Relaxed crystal structures

Hf3CSb (Pm-3m), relaxed in r2SCAN:
{"group": "Pm-3m", "cell": {"a": 4.504}, "sites": [["Sb", "1a", 0, 0, 0], ["C", "1b", 0.5, 0.5, 0.5], ["Hf", "3c", 0, 0.5, 0.5]]}
